Relaxed structures: I4/m Ti5Te4(110) on P63/mmc Dy(0001)

3 cells of Ti5Te4(110) on 7 of Dy(0001), with [001] along [11-20]; the film is strained by +1.9% and −3.1% in the plane and +0.6% along its normal. The learned potential PET-MAD placed the film on the substrate, for up to three pairs of terminations. DFT then relaxed up to 6 Å on each side of the interface, with the rest of the substrate held and the rest of the film rigid, and the same atoms of each slab alone.

The interface (35 Dy, 24 Te and 30 Ti atoms), relaxed in r2SCAN+rVV10:
89
Lattice="3.6199 0 0 -1.8099 21.9444 0 0 0 40.32" pbc="T T F"
Dy 1.81 1.032 7.355
Dy 0 4.167 7.355
Dy 1.81 7.302 7.355
Dy 0 10.437 7.355
Dy 1.81 13.572 7.355
Dy 0 16.707 7.355
Dy 1.81 19.842 7.355
Dy 0.001 2.087 10.098
Dy 1.811 5.222 10.098
Dy 0.001 8.357 10.098
Dy 1.81 11.492 10.098
Dy 0.001 14.627 10.098
Dy 1.81 17.761 10.098
Dy 0.001 20.896 10.098
Dy 1.81 1.045 12.958
Dy 0 4.18 12.958
Dy 1.81 7.315 12.958
Dy 0 10.45 12.958
Dy 1.81 13.585 12.958
Dy 0 16.72 12.958
Dy 1.81 19.854 12.958
Dy 0.144 2.111 15.623
Dy 0.165 8.316 15.643
Dy -0.182 14.723 15.726
Dy 1.484 17.863 15.766
Dy 0.079 20.947 15.83
Dy 1.925 5.077 15.944
Dy 2.007 11.539 15.912
Dy 2.18 7.279 18.336
Dy 2.148 1.257 18.38
Dy 0.331 10.04 18.604
Dy -1.081 16.465 18.605
Dy 0.621 13.392 18.65
Dy -1.438 20.046 18.827
Dy 0.329 4.241 19.014
Te 0.439 6.976 20.814
Te 2.37 14.242 20.911
Te 0.432 21.413 20.886
Ti 0.435 1.509 21.158
Ti 2.268 9.023 21.297
Ti 0.55 16.278 21.278
Te 2.243 3.549 21.562
Te 0.473 11.05 21.581
Te -1.28 18.288 21.584
Ti 2.275 6.076 22.742
Ti 0.524 13.464 22.855
Ti -1.351 20.717 22.856
Ti 2.271 1.173 23.273
Ti 0.474 8.527 23.291
Ti -1.296 15.837 23.309
Ti 0.458 3.558 23.666
Ti 2.288 10.917 23.678
Ti 0.508 18.218 23.683
Te 0.473 6.078 24.819
Te 2.315 13.393 24.902
Te 0.472 20.703 24.907
Ti 0.483 0.786 25.471
Ti 2.293 8.101 25.471
Ti 0.483 15.416 25.471
Te 2.293 2.862 25.66
Te 0.484 10.177 25.66
Te -1.326 17.492 25.66
Te 2.293 6.957 27.998
Te 0.483 14.272 27.998
Te -1.326 21.587 27.998
Ti 2.292 1.719 28.191
Ti 0.482 9.034 28.191
Ti -1.328 16.348 28.191
Te 0.482 3.751 28.814
Te 2.292 11.066 28.814
Te 0.482 18.381 28.814
Ti 0.484 6.262 29.984
Ti 2.294 13.577 29.984
Ti 0.484 20.892 29.984
Ti 0.485 1.293 30.364
Ti 2.295 8.608 30.364
Ti 0.485 15.923 30.364
Ti 2.293 3.61 30.902
Ti 0.483 10.925 30.902
Ti -1.327 18.24 30.902
Te 2.292 6.111 32.084
Te 0.482 13.425 32.084
Te -1.328 20.74 32.084
Ti 2.291 0.85 32.332
Ti 0.481 8.165 32.332
Ti 2.291 15.479 32.332
Te 0.482 2.855 32.877
Te 2.292 10.17 32.877
Te 0.482 17.485 32.877

The strained slab of I4/m Ti5Te4(110) alone (24 Te and 30 Ti atoms), relaxed in r2SCAN+rVV10:
54
Lattice="3.6199 0 0 -1.8099 21.9444 0 0 0 25.6" pbc="T T F"
Te 0.527 6.955 6.776
Te 2.337 14.27 6.776
Te 0.527 21.585 6.776
Ti 0.527 1.638 7.332
Ti 2.337 8.953 7.332
Ti 0.527 16.267 7.333
Te 2.337 3.679 7.543
Te 0.527 10.994 7.543
Te -1.283 18.309 7.543
Ti 2.337 6.138 8.741
Ti 0.527 13.453 8.741
Ti -1.283 20.768 8.741
Ti 2.337 1.213 9.265
Ti 0.527 8.528 9.265
Ti -1.283 15.842 9.265
Ti 0.527 3.577 9.641
Ti 2.337 10.892 9.641
Ti 0.527 18.207 9.641
Te 0.527 6.075 10.811
Te 2.337 13.39 10.811
Te 0.527 20.705 10.811
Ti 0.527 0.774 11.439
Ti 2.337 8.089 11.439
Ti 0.527 15.404 11.439
Te 2.337 2.85 11.628
Te 0.527 10.165 11.628
Te -1.283 17.48 11.628
Te 2.337 6.946 13.966
Te 0.527 14.261 13.966
Te -1.283 21.575 13.966
Ti 2.336 1.707 14.159
Ti 0.526 9.022 14.159
Ti -1.284 16.337 14.159
Te 0.526 3.74 14.783
Te 2.335 11.055 14.783
Te 0.526 18.369 14.783
Ti 0.527 6.251 15.952
Ti 2.337 13.565 15.952
Ti 0.527 20.88 15.952
Ti 0.528 1.281 16.332
Ti 2.338 8.596 16.332
Ti 0.528 15.911 16.332
Ti 2.336 3.598 16.87
Ti 0.526 10.913 16.87
Ti -1.284 18.228 16.87
Te 2.335 6.099 18.052
Te 0.525 13.414 18.052
Te -1.285 20.728 18.052
Ti 2.334 0.838 18.3
Ti 0.525 8.153 18.3
Ti 2.334 15.468 18.3
Te 0.526 2.844 18.845
Te 2.336 10.159 18.845
Te 0.526 17.473 18.845
